Relaxed structures: Ti6Al2O

Hydrostatic pressure was applied to Ti6Al2O. The atoms and the lattice relaxed at each pressure.

Ti6Al2O (P-3m1), relaxed in PBEsol (VASP):
{"group": "P-3m1", "cell": {"a": 5.738, "c": 4.633}, "sites": [["Al", "2d", "1/3", "2/3", 0.2422], ["O", "1a", 0, 0, 0], ["Ti", "6i", 0.1695, 0.339, 0.7379]]}

Ti6Al2O (P-3m1), relaxed in LDA (ABINIT):
{"group": "P-3m1", "cell": {"a": 5.675, "c": 4.583}, "sites": [["Al", "2d", "1/3", "2/3", 0.2411], ["O", "1a", 0, 0, 0], ["Ti", "6i", 0.1693, 0.3386, 0.7377]]}

Ti6Al2O (P-3m1), relaxed in LAK (VASP):
{"group": "P-3m1", "cell": {"a": 5.833, "c": 4.716}, "sites": [["Al", "2d", "1/3", "2/3", 0.2469], ["O", "1a", 0, 0, 0], ["Ti", "6i", 0.1705, 0.341, 0.7372]]}

Ti6Al2O (P-3m1), relaxed in vdW-DF-cx (SIESTA):
{"group": "P-3m1", "cell": {"a": 5.761, "c": 4.657}, "sites": [["Al", "2d", "1/3", "2/3", 0.2413], ["O", "1a", 0, 0, 0], ["Ti", "6i", 0.1697, 0.3394, 0.7366]]}

Ti6Al2O (P-3m1), at 3 GPa, relaxed in r2SCAN (VASP):
{"group": "P-3m1", "cell": {"a": 5.743, "c": 4.643}, "sites": [["Al", "2d", "1/3", "2/3", 0.2437], ["O", "1a", 0, 0, 0], ["Ti", "6i", 0.1701, 0.3402, 0.7369]]}

Ti6Al2O (P-3m1), at 3 GPa, relaxed in PBEsol (VASP):
{"group": "P-3m1", "cell": {"a": 5.697, "c": 4.604}, "sites": [["Al", "2d", "1/3", "2/3", 0.2414], ["O", "1a", 0, 0, 0], ["Ti", "6i", 0.1698, 0.3397, 0.7374]]}

Ti6Al2O (P-3m1), at 3 GPa, relaxed in LDA (ABINIT):
{"group": "P-3m1", "cell": {"a": 5.636, "c": 4.555}, "sites": [["Al", "2d", "1/3", "2/3", 0.2403], ["O", "1a", 0, 0, 0], ["Ti", "6i", 0.1696, 0.3392, 0.7371]]}

Ti6Al2O (P-3m1), at 3 GPa, relaxed in LAK (VASP):
{"group": "P-3m1", "cell": {"a": 5.794, "c": 4.677}, "sites": [["Al", "2d", "1/3", "2/3", 0.2456], ["O", "1a", 0, 0, 0], ["Ti", "6i", 0.1705, 0.341, 0.7366]]}

Ti6Al2O (P-3m1), at 3 GPa, relaxed in vdW-DF-cx (SIESTA):
{"group": "P-3m1", "cell": {"a": 5.722, "c": 4.626}, "sites": [["Al", "2d", "1/3", "2/3", 0.2405], ["O", "1a", 0, 0, 0], ["Ti", "6i", 0.1699, 0.3398, 0.7363]]}

Ti6Al2O (P-3m1), at 6 GPa, relaxed in r2SCAN (VASP):
{"group": "P-3m1", "cell": {"a": 5.706, "c": 4.615}, "sites": [["Al", "2d", "1/3", "2/3", 0.2429], ["O", "1a", 0, 0, 0], ["Ti", "6i", 0.1704, 0.3407, 0.7366]]}

Ti6Al2O (P-3m1), at 6 GPa, relaxed in PBEsol (VASP):
{"group": "P-3m1", "cell": {"a": 5.659, "c": 4.576}, "sites": [["Al", "2d", "1/3", "2/3", 0.2405], ["O", "1a", 0, 0, 0], ["Ti", "6i", 0.1701, 0.3401, 0.7369]]}

Ti6Al2O (P-3m1), at 6 GPa, relaxed in LDA (ABINIT):
{"group": "P-3m1", "cell": {"a": 5.601, "c": 4.528}, "sites": [["Al", "2d", "1/3", "2/3", 0.2395], ["O", "1a", 0, 0, 0], ["Ti", "6i", 0.1699, 0.3398, 0.7365]]}

Ti6Al2O (P-3m1), at 6 GPa, relaxed in LAK (VASP):
{"group": "P-3m1", "cell": {"a": 5.757, "c": 4.649}, "sites": [["Al", "2d", "1/3", "2/3", 0.2452], ["O", "1a", 0, 0, 0], ["Ti", "6i", 0.1709, 0.3418, 0.7369]]}

Ti6Al2O (P-3m1), at 6 GPa, relaxed in vdW-DF-cx (SIESTA):
{"group": "P-3m1", "cell": {"a": 5.684, "c": 4.599}, "sites": [["Al", "2d", "1/3", "2/3", 0.2397], ["O", "1a", 0, 0, 0], ["Ti", "6i", 0.1702, 0.3403, 0.736]]}

Ti6Al2O (P-3m1), at 9 GPa, relaxed in r2SCAN (VASP):
{"group": "P-3m1", "cell": {"a": 5.672, "c": 4.588}, "sites": [["Al", "2d", "1/3", "2/3", 0.2423], ["O", "1a", 0, 0, 0], ["Ti", "6i", 0.1706, 0.3412, 0.7364]]}

Ti6Al2O (P-3m1), at 9 GPa, relaxed in PBEsol (VASP):
{"group": "P-3m1", "cell": {"a": 5.624, "c": 4.55}, "sites": [["Al", "2d", "1/3", "2/3", 0.2397], ["O", "1a", 0, 0, 0], ["Ti", "6i", 0.1703, 0.3406, 0.7364]]}

Ti6Al2O (P-3m1), at 9 GPa, relaxed in LDA (ABINIT):
{"group": "P-3m1", "cell": {"a": 5.568, "c": 4.503}, "sites": [["Al", "2d", "1/3", "2/3", 0.2388], ["O", "1a", 0, 0, 0], ["Ti", "6i", 0.1702, 0.3403, 0.736]]}

Ti6Al2O (P-3m1), at 9 GPa, relaxed in LAK (VASP):
{"group": "P-3m1", "cell": {"a": 5.725, "c": 4.623}, "sites": [["Al", "2d", "1/3", "2/3", 0.2448], ["O", "1a", 0, 0, 0], ["Ti", "6i", 0.1712, 0.3423, 0.7372]]}

Ti6Al2O (P-3m1), at 9 GPa, relaxed in vdW-DF-cx (SIESTA):
{"group": "P-3m1", "cell": {"a": 5.648, "c": 4.574}, "sites": [["Al", "2d", "1/3", "2/3", 0.2391], ["O", "1a", 0, 0, 0], ["Ti", "6i", 0.1704, 0.3408, 0.7356]]}
